Relaxed point defects in La2SiTeO4 (Pbcm)

Each is one defect in a periodic cell, named by the atoms that it adds and removes. Nearby atoms may have rearranged, and its site needn't be the most stable one. Unless it was free, the lattice is the bulk crystal's, which may come from another functional.

La in place of one Te atom (La17O32Si8Te7, charge -1), loosely relaxed in r2SCAN:
64
Lattice="6.4319 -7.3735 0 -6.4319 -7.3735 0 0 0 -11.3857" pbc="T T T"
Si -0.783 -12.954 -11.376
La -3.986 -5.517 -11.362
Si 0.737 -9.213 -11.277
O 1.78 -7.953 -11.341
O 1.619 -10.546 -11.005
O -1.724 -6.763 -10.972
O 1.814 -3.076 -11.026
O 4.615 -6.782 -10.937
O -0.197 -1.732 -10.157
O 0.281 -12.818 -10.133
O -0.39 -9.13 -10.072
O 0.205 -5.236 -10.129
Te -2.674 -3.651 -8.551
La 0.55 -10.847 -8.544
Te -3.765 -7.758 -8.542
La 2.899 -7.524 -8.54
La 5.891 -7.271 -8.543
La -0.573 -7.097 -8.545
Te 3.765 -4.364 -8.548
La 0.755 -3.397 -8.546
O 0.274 -12.812 -6.958
O -0.394 -9.127 -7.019
O 0.204 -5.237 -6.959
O -0.197 -1.733 -6.932
O 1.616 -10.545 -6.091
O -1.724 -6.766 -6.117
O 4.613 -6.781 -6.147
O 1.818 -3.075 -6.067
Si 0.738 -9.21 -5.818
O 1.783 -7.951 -5.756
Si -0.785 -12.952 -5.712
La -2.463 -9.16 -5.67
La 4.003 -9.246 -5.682
La -3.987 -5.519 -5.73
Si -0.778 -5.518 -5.687
Si 0.805 -1.87 -5.656
La 2.453 -5.444 -5.636
O -1.679 -11.653 -5.276
O -4.694 -7.965 -5.263
O -1.766 -4.304 -5.23
O -0.218 -9.24 -4.46
O 0.213 -13.158 -4.401
O 0.25 -5.733 -4.404
O -0.214 -2.058 -4.376
La -0.704 -11.419 -2.85
Te 2.497 -10.53 -2.853
La -5.685 -7.708 -2.852
La 0.643 -7.678 -2.853
Te -2.603 -6.839 -2.851
La -0.779 -4.002 -2.853
Te 2.64 -3.169 -2.852
Te 3.785 -6.909 -2.849
O 0.211 -13.16 -1.303
O 0.251 -5.735 -1.298
O -0.22 -2.055 -1.331
O -0.223 -9.242 -1.246
O -1.761 -4.302 -0.48
O -1.677 -11.656 -0.428
O -4.695 -7.963 -0.438
La 2.453 -5.446 -0.072
Si 0.803 -1.869 -0.051
La -2.466 -9.16 -0.027
La 4 -9.243 -0.01
Si -0.776 -5.517 -0.017

La in place of one Te atom (La17O32Si8Te7, charge -3), loosely relaxed in r2SCAN:
64
Lattice="6.4319 -7.3735 0 -6.4319 -7.3735 0 0 0 -11.3857" pbc="T T T"
Si -0.792 -12.971 -11.351
La 2.424 -5.569 -11.383
La -3.984 -5.525 -11.358
La 3.87 -9.205 -11.227
O 1.592 -10.553 -11.102
O -1.729 -6.773 -11.018
O 1.774 -3.103 -11.019
O 4.642 -6.813 -10.881
O -0.415 -9.13 -10.196
O 0.287 -12.799 -10.125
O 0.182 -5.244 -10.134
O -0.205 -1.739 -10.126
La 0.622 -10.761 -8.606
La -0.471 -7.112 -8.576
Te -2.62 -11.678 -8.519
Te -3.745 -7.76 -8.547
La 5.927 -7.244 -8.503
Te -2.637 -3.766 -8.523
La 0.775 -3.41 -8.542
La 2.9 -7.486 -8.34
O -0.378 -9.112 -7.014
O 0.33 -12.752 -6.942
O 0.239 -5.24 -6.945
O -0.178 -1.745 -6.935
O 1.66 -10.487 -6.115
O -1.692 -6.767 -6.076
O 4.747 -6.791 -6.075
O 1.831 -3.068 -6.057
Si 0.732 -9.201 -5.792
Si -0.709 -12.92 -5.685
La -2.455 -9.163 -5.687
La -3.945 -5.475 -5.721
Si -0.745 -5.511 -5.674
Si 0.82 -1.861 -5.654
La 4.009 -9.2 -5.648
O 1.728 -7.92 -5.627
La 2.502 -5.457 -5.625
O -1.64 -11.646 -5.257
O -4.688 -7.948 -5.276
O -1.735 -4.286 -5.241
O -0.244 -9.281 -4.455
O 0.291 -13.113 -4.378
O 0.262 -5.695 -4.375
O -0.196 -2.042 -4.372
Te 2.497 -10.56 -2.908
Te 3.806 -6.903 -2.855
Te -2.617 -6.843 -2.85
Te 2.635 -3.135 -2.854
La -0.723 -11.414 -2.831
La -5.694 -7.703 -2.84
La 0.664 -7.689 -2.841
La -0.806 -3.967 -2.829
O -0.366 -9.417 -1.352
O 0.203 -13.171 -1.279
O 0.217 -5.659 -1.31
O -0.24 -2.047 -1.323
O 1.581 -8.004 -0.552
O -1.729 -11.709 -0.4
O -4.72 -7.979 -0.417
O -1.811 -4.283 -0.438
Si 0.669 -9.256 -0.048
La -2.514 -9.22 -0.02
Si -0.807 -5.497 -0.023
Si 0.766 -1.885 -0.038

La in place of one Te atom (La17O32Si8Te7, charge +2, atomic moments summing to 0.5 μB), loosely relaxed in r2SCAN:
64
Lattice="6.4319 -7.3735 0 -6.4319 -7.3735 0 0 0 -11.3857" pbc="T T T"
La 4.002 -9.237 -11.326
Si 0.781 -9.139 -11.214
O 1.855 -7.884 -11.171
O 1.659 -10.487 -10.982
O -1.775 -6.758 -10.999
O 4.692 -6.785 -11.039
O 1.756 -3.115 -11.021
O 0.303 -12.822 -10.12
O 0.305 -5.471 -10.085
O -0.255 -1.735 -10.122
O -0.248 -8.974 -9.939
La 0.596 -10.9 -8.558
Te -3.935 -8.089 -8.545
La 1.911 -7.47 -8.547
La 5.749 -7.206 -8.54
La -1.164 -6.968 -8.544
Te 3.655 -4.669 -8.547
Te -2.644 -4.075 -8.547
La 0.678 -3.466 -8.544
O -0.245 -8.978 -7.157
O 0.306 -12.814 -6.971
O 0.302 -5.467 -7.003
O -0.252 -1.737 -6.962
O 1.673 -10.48 -6.127
O -1.774 -6.758 -6.086
O 1.761 -3.116 -6.065
O 4.705 -6.782 -6.041
Si 0.786 -9.141 -5.882
O 1.864 -7.889 -5.937
Si -0.716 -12.93 -5.687
La 4.016 -9.227 -5.749
Si -0.712 -5.564 -5.7
La -3.947 -5.459 -5.656
Si 0.776 -1.87 -5.678
La -2.466 -9.112 -5.625
La 2.548 -5.368 -5.454
O -1.62 -11.61 -5.295
O -4.693 -7.984 -5.28
O -1.65 -4.293 -5.281
O -0.171 -9.155 -4.542
O 0.292 -13.081 -4.378
O 0.301 -5.766 -4.407
O -0.243 -2.034 -4.389
Te 2.565 -10.486 -2.852
La 0.645 -7.665 -2.851
Te -2.593 -6.861 -2.852
Te 3.793 -6.916 -2.851
Te 2.641 -3.161 -2.851
La -0.62 -11.397 -2.849
La -5.72 -7.704 -2.85
La -0.738 -3.992 -2.848
O 0.283 -13.088 -1.324
O 0.298 -5.766 -1.295
O -0.247 -2.032 -1.312
O -0.178 -9.155 -1.168
O -1.624 -11.614 -0.406
O -4.696 -7.983 -0.422
O -1.649 -4.295 -0.42
La 2.543 -5.365 -0.258
La -2.469 -9.11 -0.083
La -3.952 -5.461 -0.054
Si -0.724 -12.938 -0.014
Si -0.712 -5.566 -0.001
Si 0.771 -1.869 -0.022

La in place of one Te atom (La17O32Si8Te7, charge +4, atomic moments summing to 0.5 μB), loosely relaxed in r2SCAN:
64
Lattice="6.4319 -7.3735 0 -6.4319 -7.3735 0 0 0 -11.3857" pbc="T T T"
Si -0.724 -5.545 -11.37
Si 0.793 -9.156 -11.187
O 1.927 -7.947 -11.057
O 1.577 -10.556 -10.992
O 4.677 -6.817 -11.045
O -1.807 -6.713 -10.958
O 1.795 -3.099 -11.006
O -0.232 -1.708 -10.166
O 0.279 -12.868 -10.098
O 0.257 -5.442 -10.039
O -0.203 -8.942 -9.885
Te -3.931 -8.025 -8.554
La 1.957 -7.553 -8.551
La 5.807 -7.248 -8.553
La -1.167 -6.942 -8.55
Te 3.601 -4.782 -8.552
Te -2.733 -3.398 -8.562
La 0.693 -3.431 -8.554
La 0.419 -10.986 -8.55
O -0.211 -8.942 -7.215
O 0.258 -5.443 -7.064
O 0.278 -12.873 -7.005
O -0.23 -1.707 -6.94
O 1.569 -10.56 -6.12
O 4.674 -6.819 -6.06
O -1.808 -6.711 -6.144
O 1.795 -3.102 -6.096
O 1.923 -7.951 -6.047
Si 0.788 -9.159 -5.916
Si -0.737 -12.965 -5.706
Si -0.724 -5.545 -5.733
Si 0.811 -1.865 -5.678
La 4.072 -9.212 -5.576
La -2.465 -9.083 -5.605
La -3.975 -5.434 -5.622
La 2.552 -5.341 -5.464
O -1.624 -11.631 -5.331
O -4.663 -7.978 -5.269
O -1.654 -4.274 -5.3
O -0.168 -9.107 -4.582
O 0.306 -5.776 -4.46
O 0.271 -13.109 -4.398
O -0.195 -2.052 -4.375
La -0.634 -11.419 -2.86
Te 2.581 -10.51 -2.858
La -5.662 -7.712 -2.859
La 0.613 -7.671 -2.859
Te 3.794 -6.95 -2.861
Te -2.57 -6.829 -2.861
La -0.68 -4.033 -2.858
Te 2.674 -3.184 -2.857
O 0.274 -13.106 -1.32
O 0.306 -5.777 -1.257
O -0.195 -2.052 -1.345
O -0.166 -9.102 -1.133
O -4.664 -7.978 -0.452
O -1.624 -11.629 -0.389
O -1.654 -4.275 -0.418
La 2.55 -5.339 -0.248
La 4.07 -9.209 -0.149
La -2.462 -9.08 -0.121
La -3.975 -5.436 -0.091
Si -0.736 -12.962 -0.013
Si 0.81 -1.865 -0.042

La in place of one Te atom (La17O32Si8Te7, charge -2, atomic moments summing to 0.5 μB), loosely relaxed in r2SCAN:
64
Lattice="6.4319 -7.3735 0 -6.4319 -7.3735 0 0 0 -11.3857" pbc="T T T"
Si -0.792 -12.969 -11.355
La -3.987 -5.527 -11.357
La 3.914 -9.224 -11.266
O 1.599 -10.548 -11.064
O -1.732 -6.764 -11
O 1.783 -3.099 -11.026
O 4.633 -6.809 -10.898
O -0.399 -9.117 -10.165
O 0.281 -12.803 -10.124
O 0.188 -5.239 -10.129
O -0.202 -1.745 -10.13
La 0.602 -10.776 -8.582
La -0.537 -7.095 -8.569
Te -2.621 -11.685 -8.536
Te -3.744 -7.78 -8.543
La 5.909 -7.254 -8.516
Te -2.645 -3.787 -8.521
La 0.772 -3.408 -8.538
La 2.96 -7.518 -8.4
O -0.374 -9.105 -7.018
O 0.308 -12.768 -6.95
O 0.234 -5.244 -6.942
O -0.182 -1.739 -6.928
O 1.645 -10.506 -6.103
O -1.707 -6.762 -6.092
O 4.685 -6.766 -6.096
O 1.834 -3.068 -6.059
Si 0.749 -9.189 -5.806
Si -0.737 -12.919 -5.695
La -2.445 -9.148 -5.67
O 1.784 -7.927 -5.716
La -3.962 -5.48 -5.717
Si -0.752 -5.518 -5.671
Si 0.823 -1.862 -5.652
La 4.02 -9.222 -5.648
La 2.483 -5.439 -5.608
O -1.647 -11.631 -5.261
O -4.683 -7.952 -5.268
O -1.736 -4.295 -5.226
O -0.214 -9.232 -4.46
O 0.263 -13.127 -4.389
O 0.265 -5.72 -4.382
O -0.195 -2.046 -4.371
Te 2.494 -10.558 -2.884
Te 3.808 -6.902 -2.862
Te 2.627 -3.146 -2.853
La -0.718 -11.422 -2.834
La -5.699 -7.701 -2.84
La 0.657 -7.683 -2.802
Te -2.616 -6.837 -2.847
La -0.793 -3.981 -2.838
O 0.204 -13.167 -1.283
O -0.351 -9.405 -1.334
O 0.22 -5.666 -1.305
O -0.251 -2.051 -1.319
O -1.72 -11.7 -0.408
O -4.717 -7.983 -0.427
O 1.604 -7.995 -0.45
O -1.803 -4.282 -0.446
Si 0.673 -9.262 -0.025
La -2.508 -9.209 -0.02
Si -0.802 -5.495 -0.016
La 2.431 -5.52 -0.04
Si 0.769 -1.886 -0.041

Si in place of one O atom (La16O31Si9Te8, charge +2), loosely relaxed in r2SCAN:
64
Lattice="6.4319 -7.3735 0 -6.4319 -7.3735 0 0 0 -11.3857" pbc="T T T"
Si 0.599 -1.854 -11.353
La 3.883 -9.359 -11.329
Si 0.652 -9.081 -11.282
La -4.017 -5.671 -11.308
La 2.569 -5.723 -11.29
O 1.492 -10.436 -11.007
La -2.755 -9.736 -11.001
O 4.761 -6.83 -10.989
O 1.48 -3.168 -10.904
O 0.305 -12.789 -10.08
O 0.278 -5.557 -10.147
O -0.356 -8.929 -9.994
O -0.401 -1.699 -10.049
Te -3.823 -7.873 -8.559
Te -2.617 -4.283 -8.626
Te -2.615 -11.66 -8.476
La 0.686 -10.741 -8.527
Te 2.605 -7.952 -8.53
La 5.713 -7.082 -8.527
La 0.639 -3.379 -8.513
La -0.664 -7.066 -8.417
O 0.292 -12.712 -6.986
O 0.287 -5.323 -6.976
O -0.269 -1.648 -6.973
O -0.294 -9.055 -6.945
O 1.727 -10.447 -6.089
O -1.705 -6.728 -6.051
O 4.727 -6.747 -6.092
O 1.735 -3.046 -6.083
La -3.957 -5.47 -5.769
Si -0.719 -12.883 -5.688
La -2.481 -9.197 -5.67
Si 0.741 -9.214 -5.668
La 3.954 -9.151 -5.655
Si -0.728 -5.468 -5.68
La 2.512 -5.457 -5.669
Si 0.767 -1.788 -5.693
O -1.688 -11.629 -5.274
O -4.683 -7.913 -5.288
O 1.713 -7.948 -5.286
O -1.707 -4.218 -5.308
O 0.309 -13.04 -4.404
O -0.263 -9.351 -4.363
O 0.32 -5.628 -4.415
O -0.256 -1.945 -4.403
La -0.71 -11.374 -2.866
La 0.871 -7.595 -2.936
Te 3.894 -6.802 -2.853
Te -2.508 -6.72 -2.899
La -0.637 -3.883 -2.892
Te 2.555 -10.511 -2.799
Te -3.766 -10.377 -2.813
La -5.725 -7.672 -2.821
O 0.63 -5.401 -1.408
O 0.338 -13.095 -1.285
O -0.391 -2.007 -1.273
O -0.531 -8.914 -1.129
Si -1.583 -7.473 -0.742
O -1.637 -11.706 -0.404
O -4.826 -8.014 -0.352
O 1.711 -7.942 -0.38
O -1.653 -4.396 -0.426
Si -0.5 -5.522 -0.207
Si -0.688 -12.967 -0.002

Si in place of one O atom (La16O31Si9Te8, charge +4), loosely relaxed in r2SCAN:
64
Lattice="6.4319 -7.3735 0 -6.4319 -7.3735 0 0 0 -11.3857" pbc="T T T"
Si 0.692 -9.205 -11.356
Si -0.864 -5.522 -11.363
Si 0.691 -1.855 -11.365
La 3.9 -9.362 -11.259
La 2.224 -5.515 -11.293
O -1.835 -6.764 -10.973
O 1.663 -3.111 -10.95
O 1.662 -10.468 -10.945
O 5.037 -6.573 -10.821
Si -0.964 -12.244 -10.245
O -0.324 -9.035 -10.069
O 0.166 -5.357 -10.079
O -0.331 -1.69 -10.07
Te -2.577 -11.476 -8.56
Te 2.64 -7.742 -8.553
Te -3.877 -7.925 -8.547
La -0.779 -7.049 -8.503
Te -2.611 -4.194 -8.524
La 0.623 -3.403 -8.538
La 0.842 -10.559 -8.399
La 5.836 -7.206 -8.326
O 0.299 -12.708 -6.999
O 0.28 -5.36 -6.959
O -0.214 -8.912 -6.928
O -0.27 -1.754 -6.948
O -1.735 -6.755 -6.076
O 1.789 -3.136 -6.138
O 1.727 -10.369 -6.043
O 4.755 -6.773 -6.04
Si -0.701 -12.88 -5.692
La 3.972 -9.304 -5.721
La -3.926 -5.536 -5.701
Si -0.739 -5.52 -5.668
La 2.469 -5.512 -5.672
Si 0.789 -1.927 -5.684
La -2.46 -9.131 -5.621
Si 0.802 -9.078 -5.64
O -1.659 -11.614 -5.3
O -4.692 -8.03 -5.284
O -1.731 -4.282 -5.27
O 1.827 -7.888 -5.183
O 0.332 -13.06 -4.418
O -0.254 -9.249 -4.379
O 0.286 -5.682 -4.381
O -0.231 -2.086 -4.401
La -0.509 -11.212 -3.039
La -5.563 -7.82 -2.916
Te 2.625 -10.413 -2.815
La 0.641 -7.617 -2.766
Te -2.575 -6.841 -2.833
La -0.734 -3.975 -2.838
Te 2.661 -3.283 -2.806
Te 3.924 -6.956 -2.712
O 0.343 -13.151 -1.476
O -0.319 -9.378 -1.27
O -0.318 -2.023 -1.269
O 0.203 -5.672 -1.231
Si -1.169 -13.369 -0.975
O -1.622 -11.805 -0.405
O -4.759 -7.98 -0.397
O 1.667 -7.948 -0.373
O -1.836 -4.286 -0.393
La -2.544 -9.073 -0.086
La -4.03 -5.512 -0.051

Si in place of one O atom (La16O31Si9Te8, charge +6), loosely relaxed in r2SCAN:
64
Lattice="6.4319 -7.3735 0 -6.4319 -7.3735 0 0 0 -11.3857" pbc="T T T"
La 2.469 -5.425 -11.282
O -1.933 -3.967 -11.313
Si 0.723 -1.801 -11.344
O 1.752 -10.264 -11.113
O 4.671 -6.756 -10.929
O 1.673 -3.077 -10.939
Si -0.886 -5.05 -10.827
O 0.268 -12.682 -10.188
O -0.446 -9.147 -10.17
O -0.267 -1.625 -10.039
O 0.301 -5.16 -9.746
Te 2.692 -8.1 -8.688
Te -2.94 -5.236 -8.655
La 0.687 -10.842 -8.624
Te -3.439 -7.995 -8.59
La 5.717 -7.051 -8.56
Te -2.616 -11.374 -8.526
La 0.746 -3.278 -8.362
La -0.352 -7.201 -8.344
O -0.209 -9.214 -7.061
O 0.303 -12.772 -7.005
O 0.343 -5.357 -6.93
O -0.168 -1.53 -6.94
O 1.907 -10.566 -6.254
O 4.665 -6.765 -6.155
O 1.769 -3.005 -6.088
O -1.595 -6.871 -5.968
Si 0.861 -9.397 -5.834
Si -0.729 -12.945 -5.731
La -2.385 -9.265 -5.688
La 2.542 -5.44 -5.652
La 4.036 -9.128 -5.644
Si -0.674 -5.565 -5.646
Si 0.844 -1.734 -5.64
La -3.946 -5.481 -5.547
O 1.759 -8.076 -5.443
O -1.706 -11.697 -5.306
O -1.651 -4.301 -5.312
O -4.558 -7.918 -5.18
O -0.128 -9.582 -4.527
O 0.265 -13.146 -4.426
O 0.359 -5.725 -4.355
O -0.227 -1.932 -4.393
La 0.889 -7.919 -3.219
La -0.565 -3.907 -2.953
La -0.793 -11.469 -2.927
Te 2.648 -10.73 -2.884
Te 2.583 -3.171 -2.873
La -5.738 -7.693 -2.802
Te 3.816 -6.957 -2.796
Te -2.238 -7.053 -2.578
O -0.363 -9.627 -1.413
O 0.193 -13.078 -1.335
O -0.28 -2.009 -1.262
O 0.122 -5.276 -0.941
Si -0.615 -6.806 -0.729
O 0.843 -7.663 -0.528
O -1.841 -11.719 -0.424
O -4.723 -7.941 -0.399
La 3.985 -9.043 -0.156
La -4.121 -5.33 -0.249
Si 0.513 -9.306 -0.091
Si -0.806 -12.912 -0.029
La -2.611 -9.451 -0.048

Si in place of one O atom (La16O31Si9Te8, charge -2), loosely relaxed in r2SCAN:
64
Lattice="6.4319 -7.3735 0 -6.4319 -7.3735 0 0 0 -11.3857" pbc="T T T"
Si 0.735 -9.351 -11.343
La 2.528 -5.687 -11.321
La -2.567 -9.616 -11.167
O 1.835 -10.506 -10.953
O 4.779 -6.873 -10.981
O 1.628 -3.079 -10.99
O 0.294 -12.774 -10.115
O 0.428 -5.232 -10.067
O -0.297 -1.668 -10.098
O -0.217 -9.357 -9.993
Te 2.624 -7.937 -8.563
La -0.648 -7.101 -8.611
La 5.766 -7.102 -8.556
Te -2.533 -4.276 -8.584
Te -2.598 -11.669 -8.515
La 0.81 -10.819 -8.506
Te -3.807 -7.939 -8.503
La 0.715 -3.364 -8.537
O 0.281 -12.763 -6.994
O -0.281 -9.094 -6.97
O 0.348 -5.36 -6.98
O -0.303 -1.67 -6.98
O 1.715 -10.458 -6.065
O -1.67 -6.767 -6.131
O 4.716 -6.782 -6.089
O 1.702 -3.08 -6.079
La -3.91 -5.522 -5.761
Si -0.737 -12.909 -5.704
La -2.478 -9.164 -5.692
Si 0.738 -9.192 -5.672
La 3.928 -9.19 -5.669
Si -0.708 -5.514 -5.722
Si 0.736 -1.82 -5.707
La 2.473 -5.529 -5.614
O 1.728 -7.941 -5.368
O -1.664 -4.238 -5.365
O -1.696 -11.647 -5.317
O -4.733 -7.941 -5.32
O 0.285 -13.063 -4.423
O -0.285 -9.334 -4.383
O 0.282 -5.675 -4.406
O -0.279 -1.963 -4.412
Te -2.668 -6.648 -3.025
La -0.719 -11.399 -2.872
Te 2.619 -10.459 -2.87
Te -3.757 -10.415 -2.887
La -5.671 -7.64 -2.851
Te 3.763 -6.845 -2.856
La -0.66 -3.906 -2.896
La 0.465 -7.638 -2.595
O 0.277 -13.093 -1.332
O -0.191 -9.699 -1.264
O 0.569 -5.33 -1.328
O -0.275 -1.922 -1.342
O -1.751 -11.814 -0.413
O 1.658 -8.045 -0.366
O -4.764 -7.931 -0.409
O -1.53 -4.054 -0.429
La -3.905 -5.539 -0.107
Si -0.702 -12.992 -0.017
La 3.949 -9.265 -0.02
Si -1.574 -7.165 -0.039
Si -0.542 -5.311 -0.048
Si 0.708 -1.797 -0.02

Si in place of one O atom (La16O31Si9Te8, charge -4), relaxed in r2SCAN:
64
Lattice="6.4319 -7.3735 0 -6.4319 -7.3735 0 0 0 -11.3857" pbc="T T T"
Si 0.751 -9.189 -11.381
Si -0.745 -5.539 -11.38
La 3.947 -9.333 -11.318
La -4.103 -5.618 -11.163
O 1.663 -10.476 -10.968
O -1.739 -6.764 -10.973
O 1.742 -3.136 -10.935
O -0.155 -8.777 -10.092
O 0.263 -5.357 -10.092
O -0.26 -1.711 -10.119
Si -1.521 -11.609 -9.987
La -0.569 -14.068 -8.778
Te 2.682 -7.731 -8.581
La 0.848 -10.596 -8.531
Te -3.855 -7.818 -8.512
La -0.706 -7.037 -8.531
Te -2.544 -4.166 -8.521
La 0.637 -3.32 -8.511
Te -2.824 -11.434 -7.931
O 0.28 -12.614 -6.921
O -0.32 -8.978 -6.918
O 0.263 -5.36 -6.94
O -0.303 -1.687 -6.937
O 1.736 -10.374 -6.072
O -1.752 -6.74 -6.08
O 4.751 -6.775 -6.043
O 1.639 -3.117 -5.971
La -3.961 -5.503 -5.755
Si -0.718 -12.909 -5.658
Si 0.72 -9.165 -5.668
La 3.958 -9.095 -5.712
Si -0.766 -5.506 -5.674
Si 0.697 -1.846 -5.653
La -2.498 -9.187 -5.6
La 2.463 -5.516 -5.526
O -4.729 -7.989 -5.273
O 1.662 -7.896 -5.296
O -1.73 -4.253 -5.283
O -1.628 -11.668 -5.111
O 0.364 -13.136 -4.423
O -0.269 -9.351 -4.367
O 0.228 -5.68 -4.365
O -0.32 -1.997 -4.364
Te 3.824 -6.96 -3.017
La -0.607 -11.461 -2.865
Te 2.587 -10.541 -2.882
Te -2.562 -6.876 -2.878
La -5.644 -7.735 -2.839
La 0.718 -7.695 -2.806
La -0.752 -4.012 -2.819
Te 2.585 -3.212 -2.837
O 0.427 -13.236 -1.484
O -0.293 -9.404 -1.253
O 0.264 -5.727 -1.289
O -0.232 -2.107 -1.304
O -1.663 -12.079 -0.946
O 1.761 -8.015 -0.498
O -4.683 -8.066 -0.423
O -1.693 -4.285 -0.418
Si -0.691 -13.264 -0.162
O 4.641 -7.147 -0.082
La -2.461 -9.161 -0.028
La 2.623 -5.563 -0.018
Si 0.76 -1.918 -0.001

Si in place of one O atom (La16O31Si9Te8, charge +3, atomic moments summing to 0.6 μB), loosely relaxed in r2SCAN:
64
Lattice="6.4319 -7.3735 0 -6.4319 -7.3735 0 0 0 -11.3857" pbc="T T T"
Si 0.613 -1.841 -11.357
La 3.895 -9.335 -11.315
Si 0.675 -9.078 -11.271
La 2.567 -5.717 -11.267
La -4.037 -5.603 -11.335
O 1.507 -10.437 -11.006
La -2.747 -9.714 -10.991
O 4.758 -6.815 -10.992
O 1.493 -3.158 -10.907
O 0.305 -12.773 -10.089
O 0.266 -5.538 -10.127
O -0.391 -1.687 -10.054
O -0.35 -8.923 -9.999
Te -3.816 -7.852 -8.571
Te -2.613 -4.276 -8.621
Te -2.613 -11.641 -8.487
La 0.692 -10.74 -8.521
Te 2.602 -7.939 -8.527
La 5.715 -7.069 -8.538
La 0.63 -3.375 -8.511
La -0.664 -7.068 -8.397
O 0.285 -12.714 -6.987
O 0.277 -5.327 -6.959
O -0.26 -1.647 -6.974
O -0.285 -9.061 -6.947
O 1.737 -10.459 -6.094
O 4.719 -6.753 -6.097
O 1.733 -3.055 -6.077
O -1.71 -6.748 -6.036
La -3.965 -5.489 -5.777
Si -0.73 -12.887 -5.692
La -2.477 -9.233 -5.702
Si 0.752 -9.226 -5.672
La 3.957 -9.177 -5.696
Si -0.738 -5.487 -5.664
La 2.507 -5.492 -5.714
Si 0.768 -1.794 -5.687
O -1.698 -11.63 -5.282
O 1.73 -7.963 -5.291
O -4.684 -7.922 -5.273
O -1.722 -4.247 -5.273
O 0.297 -13.043 -4.406
O -0.248 -9.362 -4.365
O 0.303 -5.651 -4.392
O -0.268 -1.957 -4.402
La 0.909 -7.613 -2.96
La -0.693 -11.357 -2.879
Te -2.545 -6.906 -2.898
La -0.652 -3.887 -2.894
Te 2.57 -10.534 -2.792
Te -3.758 -10.357 -2.791
La -5.794 -7.66 -2.823
Te 3.893 -6.734 -2.848
O 0.609 -5.402 -1.389
O 0.324 -13.076 -1.29
O -0.389 -2.005 -1.272
O -0.506 -8.897 -1.128
Si -1.521 -7.473 -0.771
O -1.643 -11.678 -0.395
O -4.817 -7.998 -0.365
O 1.727 -7.938 -0.377
O -1.682 -4.396 -0.43
Si -0.505 -5.477 -0.177
Si -0.699 -12.945 -0.002

Si in place of one O atom (La16O31Si9Te8, charge +1, atomic moments summing to 0.5 μB), loosely relaxed in r2SCAN:
64
Lattice="6.4319 -7.3735 0 -6.4319 -7.3735 0 0 0 -11.3857" pbc="T T T"
Si 0.665 -9.267 -11.376
La 3.92 -9.271 -11.372
Si 0.659 -1.801 -11.366
La 2.493 -5.746 -11.28
La -4.069 -5.492 -11.317
La -2.658 -9.736 -11.103
O 4.737 -6.886 -10.968
O 1.676 -10.471 -10.916
O 1.533 -3.126 -10.938
O 0.231 -12.758 -10.091
O -0.333 -9.068 -10.069
O 0.281 -5.433 -10.085
O -0.343 -1.666 -10.056
Te -3.795 -7.875 -8.585
Te -2.596 -4.284 -8.58
Te -2.627 -11.652 -8.484
La 0.709 -10.739 -8.513
Te 2.586 -7.934 -8.533
La -0.656 -7.073 -8.461
La 5.708 -7.083 -8.521
La 0.662 -3.368 -8.526
O 0.293 -12.727 -6.985
O -0.28 -9.036 -6.965
O 0.293 -5.368 -6.967
O -0.267 -1.633 -6.979
O 1.715 -10.445 -6.096
O 4.727 -6.764 -6.087
O 1.713 -3.05 -6.095
O -1.715 -6.75 -6.018
Si -0.724 -12.893 -5.69
La -2.485 -9.225 -5.719
Si 0.741 -9.201 -5.671
La -3.943 -5.474 -5.747
Si -0.723 -5.495 -5.668
Si 0.768 -1.776 -5.699
La 3.95 -9.156 -5.643
La 2.494 -5.498 -5.643
O -1.701 -11.642 -5.298
O 1.714 -7.951 -5.272
O -4.663 -7.912 -5.306
O -1.682 -4.225 -5.309
O 0.306 -13.052 -4.412
O -0.288 -9.354 -4.392
O 0.312 -5.656 -4.391
O -0.256 -1.917 -4.411
La -0.733 -11.367 -2.855
Te -3.77 -10.369 -2.862
La -0.591 -3.858 -2.887
Te 2.606 -10.535 -2.845
La 0.74 -7.692 -2.823
La -5.715 -7.641 -2.816
Te 3.832 -6.854 -2.849
Te -2.523 -6.642 -2.817
O 0.279 -13.079 -1.281
O -0.267 -9.575 -1.296
O 0.566 -5.37 -1.34
O -0.323 -1.917 -1.303
Si -1.727 -7.214 -0.531
O -1.789 -11.821 -0.414
O 1.615 -7.997 -0.415
O -4.79 -7.944 -0.369
O -1.574 -4.095 -0.395
Si -0.569 -5.34 -0.119
Si -0.756 -13.003 -0.006
